Relaxed structures from a DFT study of these cases:
- a Si dangling bond (backed by three O) with added H near the interface of SiO2 on Si(001)
- a Si dangling bond (backed by three O) near the interface of SiO2 on Si(001)

They can include metastable forms and reference structures, such as a clean host or a free molecule. Learned potentials proposed many of the starting structures, and made any amorphous part.

A periodic cell (H7O86Si166, charge -1), relaxed in r2SCAN:
259
Lattice="12.1738 0 0 0 12.1738 0 -0.3008 0.1299 29.8115" pbc="T T T"
O 0.964 8.338 0.011
O 5.966 6.085 0.108
Si 9.365 11.26 0.113
O 3.821 1.394 0.23
Si 2.459 8.962 0.412
Si 2.27 0.929 0.546
O 10.422 10.1 0.491
Si 4.475 5.565 0.633
Si 11.722 7.688 0.632
Si 7.121 10.577 0.629
Si 5.298 1.938 0.705
Si 11.91 3.918 0.735
Si 7.458 6.633 0.666
Si 9.562 3.296 0.901
O 9.881 0.313 1.023
Si 2.325 10.991 1.693
Si 3.516 7.35 1.829
Si 6.12 0.09 1.927
Si 7.203 8.6 1.935
Si 10.908 9.439 1.932
Si 1.118 2.442 1.951
Si 8.413 4.982 2.034
Si 12.101 5.879 1.984
Si 4.819 3.752 2.072
Si 9.664 1.405 2.225
Si 5.326 8.019 3.244
Si 0.516 10.426 3.173
Si 4.179 11.57 3.151
Si 2.92 3.151 3.319
Si 1.763 6.65 3.263
Si 9.038 9.102 3.336
Si 7.807 0.698 3.44
Si 6.643 4.298 3.41
Si 10.247 5.566 3.389
Si 11.585 1.792 3.454
Si 3.547 1.23 4.566
Si 5.993 6.19 4.647
Si 1.125 8.557 4.55
Si 4.753 9.813 4.634
Si 10.876 3.689 4.696
Si 2.363 4.927 4.727
Si 8.442 10.97 4.676
Si -0.048 12.119 4.729
Si 7.204 2.494 4.789
Si 9.652 7.352 4.765
Si 1.781 0.618 6.022
Si 5.333 1.845 6.024
Si 4.202 5.538 6.043
Si 11.522 7.979 6.026
Si 2.931 9.164 5.978
Si 6.595 10.377 6.018
Si 9.064 3.082 6.082
Si 0.52 4.315 6.052
Si 7.801 6.744 6.066
Si 10.261 11.565 6.053
Si 9.667 1.237 7.402
Si 1.142 2.463 7.373
Si 4.777 3.686 7.386
Si 8.429 4.911 7.42
Si -0.074 6.143 7.399
Si 3.567 7.362 7.385
Si 7.204 8.567 7.417
Si 10.877 9.764 7.425
Si 2.357 10.974 7.386
Si 5.986 12.205 7.383
Si 7.822 0.646 8.74
Si 11.493 1.864 8.748
Si 2.956 3.086 8.743
Si 6.601 4.278 8.765
Si 10.269 5.53 8.758
Si 1.754 6.733 8.755
Si 5.388 7.945 8.776
Si 9.04 9.152 8.78
Si 0.529 10.401 8.762
Si 4.173 11.581 8.751
Si -0.078 0.059 10.122
Si 3.562 1.254 10.095
Si 7.233 2.464 10.123
Si 10.896 3.697 10.113
Si 2.373 4.904 10.119
Si 5.988 6.098 10.141
Si 9.634 7.313 10.145
Si 1.122 8.557 10.099
Si 4.785 9.775 10.123
Si 8.432 11.005 10.109
Si 2.946 9.15 11.448
Si 1.744 0.669 11.483
Si 5.39 1.848 11.453
Si 9.064 3.106 11.477
Si 0.567 4.281 11.478
Si 4.172 5.495 11.529
Si 7.814 6.682 11.521
Si 11.477 7.937 11.466
Si 6.608 10.402 11.473
Si 10.256 11.633 11.463
Si 5.992 0.055 12.842
Si 9.68 1.3 12.835
Si -0.039 6.107 12.811
Si 7.186 8.553 12.8
Si 10.831 9.778 12.781
Si 2.332 10.975 12.775
Si 1.186 2.486 12.897
Si 4.811 3.636 12.863
Si 8.447 4.866 12.932
Si 3.533 7.356 12.85
Si 8.991 9.199 14.133
Si 0.498 10.352 14.101
Si 4.135 11.559 14.148
Si 7.828 0.75 14.174
Si 11.499 1.908 14.224
Si 10.36 5.513 14.2
Si 1.735 6.708 14.238
Si 5.367 7.981 14.174
Si 3.05 3.005 14.294
Si 6.585 4.214 14.298
Si 8.365 11.066 15.446
Si 5.971 6.16 15.49
Si 9.72 7.401 15.45
Si 1.05 8.559 15.543
Si -0.093 12.174 15.453
Si 2.499 4.901 15.579
Si 4.764 9.783 15.563
Si 3.598 1.103 15.657
Si 10.933 3.714 15.651
Si 7.166 2.383 15.781
Si 7.936 6.584 16.656
Si 10.269 11.461 16.736
Si 2.816 9.346 16.832
Si 6.436 10.922 16.789
Si 1.784 0.116 16.859
Si 8.912 3.553 16.925
Si 0.703 4.327 16.927
Si 11.26 8.483 16.88
Si 5.55 1.041 17.028
Si 4.292 5.553 17.001
O 8.271 5.051 17.116
O 10.731 9.973 17.24
O 2.309 10.813 17.339
O 0.392 5.777 17.595
H 4.773 4.313 17.682
H 10.016 0.165 17.907
O 7.827 7.617 17.904
O 1.147 3.353 18.15
O 3.022 8.382 18.155
O 6.864 10.132 18.168
O 1.313 0.78 18.263
O 11.411 7.888 18.387
O 9.299 3.15 18.458
Si 4.103 7.259 18.647
Si 11.711 6.373 18.833
Si 6.987 8.649 18.817
O 10.321 5.574 18.942
O 5.49 8.047 18.911
Si 1.654 2.129 19.085
Si 4.661 1.312 19.255
O 3.27 2.197 19.268
Si 9.714 4.226 19.618
O 4.313 11.974 19.782
O 3.696 6.654 20.116
O 5.714 2.026 20.233
O 0.428 6.335 20.157
O 7.734 8.745 20.225
O 0.858 2.112 20.48
O 10.918 3.64 20.48
O 8.428 4.672 20.454
H 2.13 10.997 20.62
O 6.06 5.677 20.793
O 10.584 1.068 20.925
O 8.145 1.407 21.103
Si 11.549 2.306 21.148
H 2.411 8.04 21.117
O 8.361 11.185 21.054
Si 3.478 11.353 21.055
Si 4.68 6.282 21.38
Si 6.717 1.919 21.534
Si 7.264 4.876 21.534
Si 8.037 9.699 21.514
Si 0.548 6.954 21.643
O 4.212 10.034 21.646
Si 9.318 0.254 21.731
O 1.67 8.112 21.725
O 6.767 3.456 22.106
O 11.307 7.591 22.057
O 3.42 0.306 22.214
O 4.953 7.619 22.23
H 10.3 11.414 22.24
O 3.993 5.144 22.291
O 9.204 9.046 22.411
O 6.697 9.64 22.419
O 0.884 5.697 22.603
Si 5.181 9.177 22.607
O 5.935 1.027 22.675
O 11.75 2.694 22.719
O 7.724 5.812 22.781
Si 4.413 1.089 23.218
O 3.932 2.627 23.217
O 9.961 4.608 23.215
Si 10.357 8.255 23.17
O 8.957 0.82 23.306
Si 3.896 4.178 23.584
Si 11.008 3.558 23.864
Si 8.925 5.673 23.853
Si 1.13 5.326 24.145
O 9.667 7.086 24.077
O 11.266 9.147 24.183
O 4.88 9.387 24.2
O 2.481 4.474 24.297
O 11.255 0.287 24.489
Si 9.824 1.045 24.61
O 4.265 0.41 24.698
O -0.071 4.403 24.711
O 5.062 4.509 24.672
O 10.179 2.61 24.868
O 1.224 6.693 24.994
O 1.682 12.017 24.954
O 4.779 7.04 25.182
O 8.382 5.14 25.276
Si 5.395 8.507 25.462
O 7.024 8.515 25.6
Si 0.195 12.169 25.591
Si 3.075 12.284 25.748
Si 11.17 9.374 25.786
O 9.062 0.537 25.939
Si 4.943 5.594 25.866
O 9.579 9.42 26.079
O -0.247 10.739 26.266
Si 1.123 7.38 26.446
O 2.247 8.541 26.527
O 0.308 1.304 26.59
O 11.856 8.12 26.583
Si 8.062 9.277 26.594
O 2.909 1.412 26.719
Si 7.747 5.068 26.743
O 3.273 11.028 26.75
O 3.68 5.199 26.777
O 6.27 5.72 26.772
O 7.467 10.771 26.805
O 4.803 8.999 26.895
O 7.473 3.539 27.184
Si 8.281 12.118 27.183
Si 3.307 9.503 27.265
Si 1.554 1.922 27.454
O 1.731 3.543 27.641
O 1.379 6.205 27.561
O 7.252 1.02 27.811
Si 2.462 5 27.804
O 8.721 5.867 27.777
O 8.159 8.476 28.002
Si 7.283 2.517 28.409
O 9.324 11.732 28.366
Si 8.727 7.164 28.777
O 1.285 1.203 28.891
O 3.017 9.403 28.862
H -0.167 4.289 29.138
H 6.03 10.488 29.201
O 5.891 2.64 29.254
O 3.136 5.178 29.278
O 10.255 7.437 29.325
O 8.557 2.802 29.362

A periodic cell (H7O86Si166, charge -1), relaxed in r2SCAN:
259
Lattice="12.1738 0 0 0 12.1738 0 -0.3008 0.1299 29.8115" pbc="T T T"
O 5.942 6.049 0.098
Si 9.343 11.248 0.118
O 3.807 1.36 0.267
Si 2.425 9 0.364
O 10.392 10.081 0.495
Si 2.244 0.929 0.563
Si 4.44 5.529 0.603
Si 11.698 7.691 0.613
Si 7.1 10.561 0.632
Si 5.29 1.899 0.708
Si 11.899 3.902 0.733
Si 7.427 6.595 0.673
Si 9.551 3.274 0.885
O 9.863 0.285 1.047
Si 2.296 10.99 1.701
Si 3.494 7.352 1.768
Si 6.105 0.065 1.945
Si 7.182 8.578 1.929
Si 10.888 9.429 1.934
Si 1.101 2.438 1.971
Si 8.396 4.952 2.033
Si 12.08 5.876 1.961
Si 4.807 3.732 2.059
Si 9.646 1.395 2.228
Si 1.75 6.655 3.23
Si 5.294 8.005 3.221
Si 0.493 10.421 3.176
Si 4.156 11.557 3.157
Si 2.91 3.146 3.319
Si 9.016 9.09 3.333
Si 7.792 0.689 3.448
Si 6.623 4.282 3.408
Si 10.232 5.559 3.376
Si 11.564 1.79 3.462
Si 1.111 8.55 4.54
Si 3.533 1.224 4.567
Si 5.974 6.183 4.633
Si 4.735 9.797 4.628
Si 10.861 3.69 4.695
Si 2.354 4.936 4.708
Si 8.429 10.96 4.677
Si 12.108 12.115 4.732
Si 7.187 2.486 4.793
Si 9.637 7.342 4.759
Si 1.766 0.615 6.022
Si 5.317 1.837 6.027
Si 0.513 4.318 6.04
Si 4.187 5.537 6.036
Si 11.509 7.972 6.018
Si 2.915 9.157 5.974
Si 6.578 10.367 6.012
Si 9.049 3.081 6.08
Si 7.783 6.739 6.056
Si 10.247 11.558 6.055
Si 9.657 1.236 7.399
Si 1.133 2.466 7.366
Si 4.763 3.684 7.382
Si 8.415 4.911 7.415
Si 12.091 6.141 7.393
Si 3.557 7.359 7.382
Si 7.195 8.562 7.412
Si 10.87 9.757 7.421
Si 2.346 10.97 7.383
Si 5.973 12.196 7.381
Si 7.812 0.643 8.735
Si 11.485 1.866 8.743
Si 2.945 3.086 8.742
Si 6.587 4.279 8.76
Si 10.259 5.529 8.75
Si 1.743 6.732 8.751
Si 5.379 7.944 8.772
Si 9.033 9.149 8.776
Si 0.521 10.398 8.761
Si 4.161 11.578 8.751
Si -0.082 0.061 10.118
Si 3.553 1.254 10.094
Si 7.224 2.465 10.115
Si 10.889 3.7 10.108
Si 2.364 4.906 10.117
Si 5.979 6.099 10.137
Si 9.63 7.311 10.141
Si 1.117 8.555 10.098
Si 4.777 9.773 10.121
Si 8.429 11.005 10.104
Si 5.385 1.853 11.449
Si 2.942 9.145 11.45
Si 1.739 0.668 11.486
Si 9.055 3.109 11.469
Si 0.56 4.284 11.477
Si 4.163 5.502 11.525
Si 7.809 6.684 11.514
Si 11.473 7.934 11.463
Si 6.604 10.403 11.465
Si 10.253 11.636 11.461
Si 5.992 0.058 12.832
Si 9.679 1.31 12.83
Si -0.037 6.11 12.816
Si 7.182 8.556 12.792
Si 10.83 9.777 12.773
Si 2.329 10.971 12.776
Si 1.183 2.491 12.899
Si 4.807 3.646 12.855
Si 8.443 4.869 12.926
Si 3.53 7.355 12.861
Si 8.986 9.205 14.121
Si 0.496 10.337 14.1
Si 4.14 11.56 14.14
Si 7.826 0.759 14.164
Si 11.496 1.917 14.226
Si 10.355 5.516 14.195
Si 5.372 7.985 14.176
Si 3.052 3.016 14.292
Si 6.578 4.232 14.29
Si 1.735 6.704 14.256
Si 9.716 7.409 15.437
Si 8.369 11.076 15.436
Si -0.097 12.168 15.434
Si 5.982 6.173 15.503
Si 3.599 1.109 15.639
Si 2.515 4.9 15.602
Si 1.05 8.555 15.565
Si 4.775 9.791 15.561
Si 10.937 3.73 15.659
Si 7.153 2.398 15.76
Si 7.949 6.6 16.67
Si 10.277 11.448 16.729
Si 1.782 0.12 16.822
Si 2.829 9.363 16.829
Si 6.447 10.936 16.784
Si 8.897 3.56 16.899
Si 0.711 4.342 16.949
Si 11.245 8.468 16.887
Si 5.544 1.051 17.019
Si 4.309 5.584 17.026
O 8.294 5.07 17.142
O 10.729 9.964 17.255
O 2.32 10.832 17.33
O 0.465 5.81 17.613
H 4.796 4.356 17.723
H 10.026 0.156 17.9
O 7.863 7.636 17.928
O 1.288 0.791 18.217
O 1.085 3.371 18.207
O 3.064 8.43 18.168
O 6.91 10.174 18.175
O 9.243 3.094 18.429
O 11.334 7.842 18.389
Si 4.15 7.317 18.662
Si 11.739 6.354 18.845
Si 7.041 8.693 18.829
O 10.429 5.43 18.941
O 5.543 8.099 18.941
Si 1.625 2.114 19.071
Si 4.636 1.334 19.239
O 3.239 2.204 19.253
Si 9.712 4.137 19.594
O 4.325 12.016 19.827
O 3.739 6.732 20.137
O 5.684 2.098 20.205
O 0.42 6.371 20.188
O 7.83 8.836 20.222
O 8.451 4.68 20.412
O 0.839 2.004 20.475
O 10.798 3.4 20.491
H 2.123 11.121 20.698
O 6.1 5.722 20.766
O 10.658 0.854 21.122
O 8.083 1.455 21.061
H 2.423 7.994 21.126
Si 3.495 11.398 21.114
Si 11.579 2.192 21.208
O 8.78 11.124 21.184
Si 4.739 6.351 21.382
Si 6.641 2.018 21.515
Si 7.31 4.938 21.503
Si 8.122 9.698 21.57
O 4.19 10.025 21.619
Si 9.186 0.433 21.679
Si 0.534 6.983 21.683
O 1.717 8.076 21.773
O 6.796 3.522 22.085
O 11.317 7.69 22.071
O 5.115 7.68 22.207
O 3.528 0.304 22.308
O 4.025 5.231 22.287
O 6.699 9.864 22.31
O 0.78 5.699 22.633
O 9.126 8.949 22.56
Si 5.23 9.251 22.579
O 5.996 1.09 22.673
O 11.804 2.659 22.73
O 7.804 5.844 22.747
O 4.007 2.695 23.148
O 9.923 4.465 23.248
O 9.119 0.576 23.28
Si 4.483 1.157 23.287
Si 10.369 8.212 23.268
Si 3.899 4.235 23.561
Si 11.027 3.468 23.899
Si 8.95 5.599 23.869
O 9.78 6.953 24.108
O 2.459 4.481 24.232
Si 1.088 5.312 24.165
O 4.941 9.432 24.166
O 11.201 9.142 24.277
O 11.419 0.162 24.373
Si 10.008 0.856 24.615
O -0.086 4.353 24.736
O 5.045 4.579 24.658
O 1.904 0.407 24.773
O 4.483 0.587 24.806
O 10.22 2.451 24.842
H 1.012 10.592 24.842
O 1.179 6.666 25.022
O 4.676 7.095 25.209
O 8.317 5.103 25.262
Si 0.445 11.863 25.409
Si 5.342 8.546 25.47
O 6.962 8.48 25.641
Si 3.164 0.306 25.739
O 9.136 0.356 25.865
Si 4.88 5.639 25.873
Si 11.107 9.389 25.9
O 9.501 9.235 26.131
O 11.635 10.805 26.436
Si 1.089 7.366 26.478
O 2.232 8.504 26.542
O 0.429 1.039 26.579
O 11.836 8.108 26.638
Si 7.995 9.235 26.646
O 3.136 11.069 26.58
Si 7.688 5.102 26.74
O 3.628 5.172 26.759
O 6.221 5.776 26.757
O 7.45 10.752 26.813
O 3.043 1.439 26.91
O 4.742 9.115 26.864
Si 8.314 12.08 27.146
O 7.404 3.591 27.216
Si 3.223 9.588 27.2
Si 1.542 1.83 27.44
O 1.655 3.498 27.589
O 1.347 6.172 27.577
O 7.308 1.051 27.682
O 8.685 5.914 27.737
Si 2.405 4.935 27.785
O 8.034 8.486 28.09
Si 7.281 2.498 28.384
O 9.299 11.731 28.381
Si 8.681 7.168 28.792
O 2.936 9.537 28.81
O 1.238 1.243 28.94
H -0.168 4.255 29.137
H 5.996 10.491 29.209
O 5.9 2.548 29.25
O 8.556 2.778 29.34
O 3.113 5.104 29.257
O 10.213 7.448 29.323
O 0.633 8.48 29.803

A periodic cell (H7O86Si166, charge +1), relaxed in r2SCAN:
259
Lattice="12.1738 0 0 0 12.1738 0 -0.3008 0.1299 29.8115" pbc="T T T"
O 0.971 8.327 0.01
O 5.976 6.071 0.108
Si 9.371 11.253 0.102
O 3.819 1.394 0.225
Si 2.468 8.95 0.394
Si 2.267 0.933 0.533
O 10.422 10.085 0.476
Si 4.486 5.555 0.629
Si 11.73 7.676 0.627
Si 7.124 10.572 0.62
Si 5.3 1.928 0.694
Si 11.91 3.914 0.727
Si 7.467 6.621 0.665
Si 9.56 3.285 0.889
O 9.893 0.299 1.018
Si 2.329 10.986 1.688
Si 3.524 7.343 1.831
Si 6.122 0.081 1.925
Si 7.207 8.595 1.929
Si 10.909 9.434 1.923
Si 1.116 2.442 1.953
Si 8.417 4.968 2.034
Si 12.106 5.87 1.992
Si 4.825 3.741 2.075
Si 9.667 1.394 2.216
Si 4.181 11.563 3.145
Si 5.332 8.013 3.24
Si 0.52 10.416 3.161
Si 2.924 3.142 3.315
Si 1.77 6.644 3.26
Si 9.043 9.093 3.329
Si 7.81 0.689 3.434
Si 6.648 4.287 3.412
Si 10.249 5.555 3.388
Si 11.583 1.787 3.451
Si 3.554 1.221 4.57
Si 5.994 6.181 4.649
Si 1.13 8.553 4.552
Si 4.757 9.807 4.634
Si 10.879 3.681 4.703
Si 2.365 4.917 4.73
Si 8.448 10.963 4.675
Si -0.044 12.111 4.725
Si 7.21 2.482 4.792
Si 9.653 7.345 4.764
Si 1.783 0.61 6.021
Si 5.337 1.839 6.026
Si 4.203 5.53 6.043
Si 11.523 7.973 6.022
Si 2.935 9.161 5.977
Si 6.599 10.372 6.014
Si 9.066 3.075 6.085
Si 0.522 4.309 6.054
Si 7.803 6.738 6.064
Si 10.265 11.56 6.05
Si 9.671 1.232 7.407
Si 1.144 2.455 7.375
Si 4.777 3.678 7.391
Si 8.429 4.906 7.421
Si -0.074 6.14 7.4
Si 3.568 7.356 7.385
Si 7.206 8.563 7.417
Si 10.882 9.759 7.424
Si 2.362 10.969 7.389
Si 5.99 12.199 7.386
Si 7.823 0.642 8.741
Si 2.958 3.079 8.747
Si 11.494 1.861 8.751
Si 6.602 4.275 8.766
Si 10.271 5.524 8.756
Si 1.755 6.728 8.753
Si 5.39 7.94 8.774
Si 9.043 9.149 8.777
Si 0.531 10.398 8.763
Si 4.173 11.579 8.755
Si -0.074 0.056 10.124
Si 3.563 1.248 10.103
Si 7.232 2.462 10.123
Si 10.896 3.695 10.115
Si 2.37 4.9 10.118
Si 5.986 6.095 10.14
Si 9.635 7.309 10.14
Si 1.124 8.551 10.098
Si 4.785 9.769 10.124
Si 8.436 11.002 10.108
Si 1.743 0.665 11.491
Si 5.391 1.85 11.456
Si 9.063 3.106 11.475
Si 0.568 4.279 11.48
Si 4.171 5.495 11.527
Si 7.815 6.682 11.517
Si 11.478 7.929 11.463
Si 2.946 9.141 11.452
Si 6.608 10.402 11.471
Si 10.256 11.633 11.463
Si 9.679 1.301 12.832
Si -0.035 6.106 12.814
Si 7.185 8.552 12.794
Si 10.831 9.771 12.77
Si 2.332 10.965 12.777
Si 5.995 12.228 12.839
Si 1.186 2.486 12.902
Si 4.806 3.64 12.862
Si 8.443 4.867 12.926
Si 3.532 7.347 12.858
Si 8.989 9.205 14.13
Si 0.493 10.33 14.102
Si 4.137 11.556 14.144
Si 7.827 0.754 14.173
Si 11.494 1.909 14.221
Si 10.358 5.513 14.197
Si 5.372 7.981 14.18
Si 3.05 3.013 14.3
Si 6.581 4.226 14.293
Si 1.737 6.696 14.262
Si 9.722 7.406 15.438
Si 8.365 11.07 15.446
Si -0.103 12.161 15.429
Si 5.974 6.164 15.5
Si 3.592 1.104 15.643
Si 10.926 3.717 15.65
Si 2.507 4.893 15.614
Si 1.047 8.547 15.561
Si 4.772 9.787 15.56
Si 7.15 2.395 15.766
Si 7.945 6.597 16.668
Si 10.274 11.45 16.737
Si 1.771 0.11 16.823
Si 2.825 9.355 16.838
Si 6.438 10.934 16.797
Si 8.894 3.558 16.908
Si 0.684 4.332 16.946
Si 11.247 8.469 16.907
Si 5.537 1.054 17.02
Si 4.308 5.574 17.035
O 8.294 5.07 17.136
O 10.733 9.966 17.258
O 2.316 10.824 17.33
O 0.401 5.794 17.605
H 4.797 4.342 17.724
H 10.028 0.16 17.906
O 7.847 7.635 17.918
O 1.257 0.775 18.214
O 1.039 3.36 18.206
O 3.061 8.42 18.172
O 6.888 10.166 18.187
O 9.242 3.113 18.443
O 11.347 7.853 18.41
Si 4.14 7.301 18.674
Si 7.027 8.682 18.833
Si 11.717 6.353 18.858
O 10.375 5.48 18.992
O 5.533 8.083 18.963
Si 1.583 2.102 19.065
Si 4.603 1.351 19.225
O 3.195 2.199 19.241
Si 9.678 4.162 19.616
O 4.319 12.023 19.809
O 3.712 6.717 20.145
O 5.618 2.144 20.206
O 0.439 6.339 20.181
O 7.831 8.813 20.22
O 8.4 4.65 20.444
O 0.793 1.989 20.47
O 10.781 3.44 20.509
H 2.121 11.013 20.594
O 6.063 5.723 20.802
O 10.581 0.893 21.12
O 8.001 1.48 21.073
H 2.389 8.01 21.123
O 8.702 11.154 21.114
Si 3.453 11.392 21.06
Si 11.537 2.207 21.198
Si 4.699 6.357 21.406
Si 6.556 2.036 21.523
Si 7.266 4.934 21.537
Si 8.12 9.708 21.541
Si 9.11 0.444 21.641
Si 0.541 6.93 21.681
O 4.199 10.096 21.68
H 11.659 10.463 21.664
O 1.722 8.021 21.816
O 6.73 3.525 22.133
O 11.307 7.615 22.06
O 3.35 0.356 22.209
O 5.063 7.704 22.207
O 3.997 5.244 22.338
O 6.716 9.833 22.321
O 9.188 9.038 22.528
O 5.867 1.076 22.643
O 0.779 5.652 22.645
Si 5.232 9.265 22.593
O 11.769 2.647 22.736
O 7.774 5.854 22.769
Si 4.341 1.137 23.213
O 3.901 2.685 23.175
O 9.968 4.582 23.204
Si 10.396 8.245 23.221
O 9.024 0.534 23.258
Si 3.873 4.23 23.594
Si 10.989 3.514 23.861
Si 8.956 5.665 23.861
O 9.735 7.051 24.114
Si 1.071 5.295 24.185
O 11.298 9.142 24.231
O 4.978 9.434 24.193
O 2.454 4.493 24.309
O 11.289 0.241 24.465
Si 9.838 0.936 24.585
O 4.25 0.452 24.686
O 5.043 4.508 24.688
O 10.078 2.525 24.753
O -0.099 4.318 24.751
O 1.134 6.661 25.032
O 1.696 12.002 24.961
O 4.806 7.052 25.132
O 8.385 5.117 25.263
Si 5.434 8.507 25.446
O 7.061 8.492 25.599
Si 0.218 12.16 25.602
Si 11.182 9.381 25.836
Si 3.086 12.279 25.757
O 9.045 0.444 25.884
Si 4.946 5.62 25.86
O 9.588 9.435 26.098
O -0.241 10.754 26.303
Si 1.113 7.377 26.476
O 2.26 8.521 26.5
O 0.311 1.321 26.565
O 11.862 8.139 26.647
Si 8.073 9.262 26.611
O 2.911 1.398 26.732
Si 7.747 5.071 26.736
O 3.306 11.009 26.731
O 3.677 5.26 26.776
O 6.279 5.742 26.758
O 7.449 10.745 26.825
O 4.819 8.976 26.877
O 7.46 3.546 27.177
Si 3.323 9.48 27.244
Si 8.273 12.091 27.175
Si 1.555 1.933 27.446
O 1.746 3.553 27.617
O 1.38 6.213 27.597
O 7.264 1.026 27.765
Si 2.471 5.011 27.807
O 8.732 5.861 27.762
O 8.172 8.466 28.017
Si 7.285 2.512 28.394
O 9.328 11.735 28.353
Si 8.739 7.146 28.778
O 3.021 9.383 28.841
O 1.272 1.222 28.884
H -0.154 4.283 29.134
O 5.894 2.617 29.242
H 6.027 10.485 29.195
O 8.558 2.792 29.347
O 3.151 5.156 29.28
O 10.267 7.414 29.325
